Relaxed structures from a DFT study of WOI3 adsorbed on Si-terminated tetragonal WSi2(112)

They can include metastable forms and reference structures, such as a clean host or a free molecule. Learned potentials proposed many of the starting structures, and made any amorphous part.

A slab (I3OSi60W25), relaxed in rev-vdW-DF2 with the first 48 atoms held:
89
Lattice="12.8777 0 0 -3.2607 9.6582 0 0 0 25" pbc="T T F"
Si 3.079 3.092 6
Si 9.518 3.092 6
Si -0.154 6.311 6
Si 6.285 6.311 6
Si 3.051 9.531 6
Si 9.49 9.531 6
Si 5.51 2.3 6.67
Si 11.949 2.3 6.67
Si 2.276 5.519 6.67
Si 8.715 5.519 6.67
Si -0.957 8.739 6.67
Si 5.482 8.739 6.67
W 1.479 1.485 7.322
W 7.918 1.485 7.322
W 4.685 4.705 7.322
W 11.124 4.705 7.322
W 1.451 7.924 7.322
W 7.89 7.924 7.322
Si 3.887 0.671 7.973
Si 10.326 0.671 7.973
Si 0.654 3.89 7.973
Si 7.093 3.89 7.973
Si 3.86 7.109 7.973
Si 10.299 7.109 7.973
Si 3.085 3.098 8.643
Si 9.524 3.098 8.643
Si -0.148 6.317 8.643
Si 6.29 6.317 8.643
Si 3.057 9.537 8.643
Si 9.496 9.537 8.643
W 5.493 2.283 9.294
W 11.932 2.283 9.294
W 2.26 5.503 9.294
W 8.699 5.503 9.294
W -0.973 8.722 9.294
W 5.465 8.722 9.294
Si 1.462 1.468 9.946
Si 7.901 1.468 9.946
Si 4.668 4.688 9.946
Si 11.107 4.688 9.946
Si 1.435 7.907 9.946
Si 7.874 7.907 9.946
Si 3.893 0.676 10.616
Si 10.332 0.676 10.616
Si 0.66 3.896 10.616
Si 7.099 3.896 10.616
Si 3.866 7.115 10.616
Si 10.304 7.115 10.616
W 3.083 3.093 11.262
W 9.508 3.085 11.258
W -0.185 6.313 11.307
W 6.298 6.313 11.311
W 3.051 9.528 11.275
W 9.488 9.527 11.294
Si 5.499 2.291 11.871
Si 11.938 2.296 11.881
Si 2.272 5.511 11.881
Si 8.734 5.484 11.879
Si -0.974 8.731 11.888
Si 5.483 8.728 11.883
Si 11.091 4.67 12.59
Si 7.877 1.484 12.709
Si 4.634 4.672 12.723
Si 1.427 7.937 12.725
Si 1.46 1.482 12.761
Si 7.871 7.929 12.76
W 0.664 3.92 13.141
W 3.902 0.705 13.165
W 10.356 0.718 13.194
W 7.114 3.897 13.175
W 10.359 7.103 13.239
W 3.874 7.152 13.185
Si 3.003 3.111 13.903
Si -0.11 6.324 13.95
Si 6.099 6.303 13.928
Si 2.95 9.528 13.912
Si 9.501 9.534 13.888
Si 9.458 3.068 13.987
Si 8.332 5.804 14.305
Si 11.906 2.409 14.4
Si 5.426 2.469 14.353
Si 2.194 5.742 14.433
Si 5.294 9.11 14.357
Si -0.998 8.944 14.51
W 11.222 4.725 15.122
O 9.717 6.114 15.213
I 0.433 4.895 16.912
I -1.092 8.916 17.01
I 9.726 3.402 17.12

A slab (I3OSi60W25), relaxed in rev-vdW-DF2 with the first 48 atoms held:
89
Lattice="12.8777 0 0 -3.2607 9.6582 0 0 0 25" pbc="T T F"
Si 3.079 3.092 6
Si 9.518 3.092 6
Si -0.154 6.311 6
Si 6.285 6.311 6
Si 3.051 9.531 6
Si 9.49 9.531 6
Si 5.51 2.3 6.67
Si 11.949 2.3 6.67
Si 2.276 5.519 6.67
Si 8.715 5.519 6.67
Si -0.957 8.739 6.67
Si 5.482 8.739 6.67
W 1.479 1.485 7.322
W 7.918 1.485 7.322
W 4.685 4.705 7.322
W 11.124 4.705 7.322
W 1.451 7.924 7.322
W 7.89 7.924 7.322
Si 3.887 0.671 7.973
Si 10.326 0.671 7.973
Si 0.654 3.89 7.973
Si 7.093 3.89 7.973
Si 3.86 7.109 7.973
Si 10.299 7.109 7.973
Si 3.085 3.098 8.643
Si 9.524 3.098 8.643
Si -0.148 6.317 8.643
Si 6.29 6.317 8.643
Si 3.057 9.537 8.643
Si 9.496 9.537 8.643
W 5.493 2.283 9.294
W 11.932 2.283 9.294
W 2.26 5.503 9.294
W 8.699 5.503 9.294
W -0.973 8.722 9.294
W 5.465 8.722 9.294
Si 1.462 1.468 9.946
Si 7.901 1.468 9.946
Si 4.668 4.688 9.946
Si 11.107 4.688 9.946
Si 1.435 7.907 9.946
Si 7.874 7.907 9.946
Si 3.893 0.676 10.616
Si 10.332 0.676 10.616
Si 0.66 3.896 10.616
Si 7.099 3.896 10.616
Si 3.866 7.115 10.616
Si 10.304 7.115 10.616
W 3.082 3.086 11.262
W 9.512 3.083 11.259
W -0.182 6.299 11.284
W 6.294 6.319 11.303
W 3.047 9.533 11.277
W 9.486 9.527 11.286
Si 5.494 2.28 11.875
Si 11.951 2.288 11.873
Si 2.266 5.519 11.869
Si 8.733 5.485 11.872
Si -0.98 8.746 11.895
Si 5.487 8.735 11.887
Si 11.087 4.67 12.595
Si 7.896 1.488 12.716
Si 4.646 4.669 12.699
Si 1.426 7.909 12.724
Si 1.446 1.466 12.84
Si 7.876 7.936 12.75
W 3.913 0.699 13.201
W 10.358 0.713 13.201
W 0.678 3.933 13.174
W 7.108 3.897 13.165
W 10.376 7.109 13.233
W 3.868 7.16 13.172
Si 3.052 3.094 13.877
Si -0.068 6.269 13.938
Si 6.088 6.317 13.918
Si 2.981 9.523 13.9
Si 9.518 9.519 13.901
Si 9.455 3.121 14.008
Si 8.297 5.801 14.287
Si 5.518 2.405 14.377
Si 11.88 2.408 14.429
Si 2.392 5.552 14.384
Si 5.317 9.11 14.383
Si -0.717 8.619 14.471
W 11.18 4.745 15.125
O 9.682 6.211 15.116
I 0.106 3.061 16.777
I -0.689 6.944 16.901
I 9.319 3.698 17.049

A slab (I3OSi60W25), relaxed in rev-vdW-DF2 with the first 48 atoms held:
89
Lattice="12.8777 0 0 -3.2607 9.6582 0 0 0 25" pbc="T T F"
Si 3.079 3.092 6
Si 9.518 3.092 6
Si -0.154 6.311 6
Si 6.285 6.311 6
Si 3.051 9.531 6
Si 9.49 9.531 6
Si 5.51 2.3 6.67
Si 11.949 2.3 6.67
Si 2.276 5.519 6.67
Si 8.715 5.519 6.67
Si -0.957 8.739 6.67
Si 5.482 8.739 6.67
W 1.479 1.485 7.322
W 7.918 1.485 7.322
W 4.685 4.705 7.322
W 11.124 4.705 7.322
W 1.451 7.924 7.322
W 7.89 7.924 7.322
Si 3.887 0.671 7.973
Si 10.326 0.671 7.973
Si 0.654 3.89 7.973
Si 7.093 3.89 7.973
Si 3.86 7.109 7.973
Si 10.299 7.109 7.973
Si 3.085 3.098 8.643
Si 9.524 3.098 8.643
Si -0.148 6.317 8.643
Si 6.29 6.317 8.643
Si 3.057 9.537 8.643
Si 9.496 9.537 8.643
W 5.493 2.283 9.294
W 11.932 2.283 9.294
W 2.26 5.503 9.294
W 8.699 5.503 9.294
W -0.973 8.722 9.294
W 5.465 8.722 9.294
Si 1.462 1.468 9.946
Si 7.901 1.468 9.946
Si 4.668 4.688 9.946
Si 11.107 4.688 9.946
Si 1.435 7.907 9.946
Si 7.874 7.907 9.946
Si 3.893 0.676 10.616
Si 10.332 0.676 10.616
Si 0.66 3.896 10.616
Si 7.099 3.896 10.616
Si 3.866 7.115 10.616
Si 10.304 7.115 10.616
W 3.077 3.092 11.268
W 9.515 3.095 11.294
W -0.173 6.301 11.291
W 6.291 6.299 11.283
W 3.048 9.524 11.268
W 9.496 9.555 11.295
Si 5.499 2.296 11.875
Si 11.921 2.311 11.892
Si 2.282 5.51 11.878
Si 8.703 5.519 11.874
Si -0.952 8.729 11.87
Si 5.488 8.716 11.863
Si 7.87 1.424 12.708
Si 1.476 1.497 12.708
Si 11.082 4.716 12.651
Si 4.666 4.68 12.778
Si 1.448 7.936 12.752
Si 7.875 7.886 12.781
W 3.911 0.706 13.184
W 10.352 0.666 13.155
W 0.648 3.911 13.205
W 7.127 3.883 13.187
W 3.904 7.134 13.176
W 10.337 7.142 13.16
Si 3.032 3.095 13.885
Si 6.288 6.295 13.895
Si -0.09 6.357 13.909
Si 3.009 9.508 13.905
Si 9.458 9.485 13.917
Si 9.397 2.95 13.966
Si 11.981 2.312 14.436
Si 5.529 2.363 14.373
Si 8.741 5.509 14.432
Si 2.272 5.671 14.384
Si -1.039 8.914 14.418
Si 5.436 8.898 14.353
W 11.095 5.166 15.22
O 10.615 3.104 15.269
I -1.109 7.68 16.754
I 0.108 4.2 17.072
I 8.79 5.358 17.081

A slab (I3OSi60W25), relaxed in rev-vdW-DF2 with the first 48 atoms held:
89
Lattice="12.8777 0 0 -3.2607 9.6582 0 0 0 25" pbc="T T F"
Si 3.079 3.092 6
Si 9.518 3.092 6
Si -0.154 6.311 6
Si 6.285 6.311 6
Si 3.051 9.531 6
Si 9.49 9.531 6
Si 5.51 2.3 6.67
Si 11.949 2.3 6.67
Si 2.276 5.519 6.67
Si 8.715 5.519 6.67
Si -0.957 8.739 6.67
Si 5.482 8.739 6.67
W 1.479 1.485 7.322
W 7.918 1.485 7.322
W 4.685 4.705 7.322
W 11.124 4.705 7.322
W 1.451 7.924 7.322
W 7.89 7.924 7.322
Si 3.887 0.671 7.973
Si 10.326 0.671 7.973
Si 0.654 3.89 7.973
Si 7.093 3.89 7.973
Si 3.86 7.109 7.973
Si 10.299 7.109 7.973
Si 3.085 3.098 8.643
Si 9.524 3.098 8.643
Si -0.148 6.317 8.643
Si 6.29 6.317 8.643
Si 3.057 9.537 8.643
Si 9.496 9.537 8.643
W 5.493 2.283 9.294
W 11.932 2.283 9.294
W 2.26 5.503 9.294
W 8.699 5.503 9.294
W -0.973 8.722 9.294
W 5.465 8.722 9.294
Si 1.462 1.468 9.946
Si 7.901 1.468 9.946
Si 4.668 4.688 9.946
Si 11.107 4.688 9.946
Si 1.435 7.907 9.946
Si 7.874 7.907 9.946
Si 3.893 0.676 10.616
Si 10.332 0.676 10.616
Si 0.66 3.896 10.616
Si 7.099 3.896 10.616
Si 3.866 7.115 10.616
Si 10.304 7.115 10.616
W 3.082 3.084 11.265
W 9.524 3.093 11.287
W -0.162 6.301 11.278
W 6.287 6.309 11.29
W 3.051 9.532 11.273
W 9.486 9.548 11.302
Si 5.503 2.294 11.877
Si 11.942 2.288 11.903
Si 2.274 5.512 11.872
Si 8.701 5.527 11.879
Si -0.975 8.735 11.871
Si 5.479 8.742 11.866
Si 11.128 4.723 12.594
Si 1.496 1.468 12.711
Si 1.441 7.909 12.744
Si 7.868 7.919 12.723
Si 7.888 1.439 12.782
Si 4.639 4.676 12.776
W 3.912 0.694 13.195
W 10.351 0.659 13.16
W 0.676 3.901 13.179
W 7.089 3.919 13.189
W 3.876 7.145 13.18
W 10.303 7.15 13.166
Si 9.408 3.3 13.809
Si 3.052 3.061 13.885
Si -0.162 6.262 13.924
Si 6.269 6.274 13.899
Si 3.048 9.501 13.896
Si 9.473 9.505 13.945
Si 5.61 2.281 14.385
Si 2.371 5.531 14.369
Si -0.757 8.614 14.405
Si 5.662 8.648 14.367
Si -0.558 2.208 14.542
Si 8.793 5.596 14.504
O 10.524 2.409 14.818
W 11.147 4.742 15.141
I -1.052 7.005 16.832
I 8.847 4.843 17.029
I -0.321 3.066 17.088
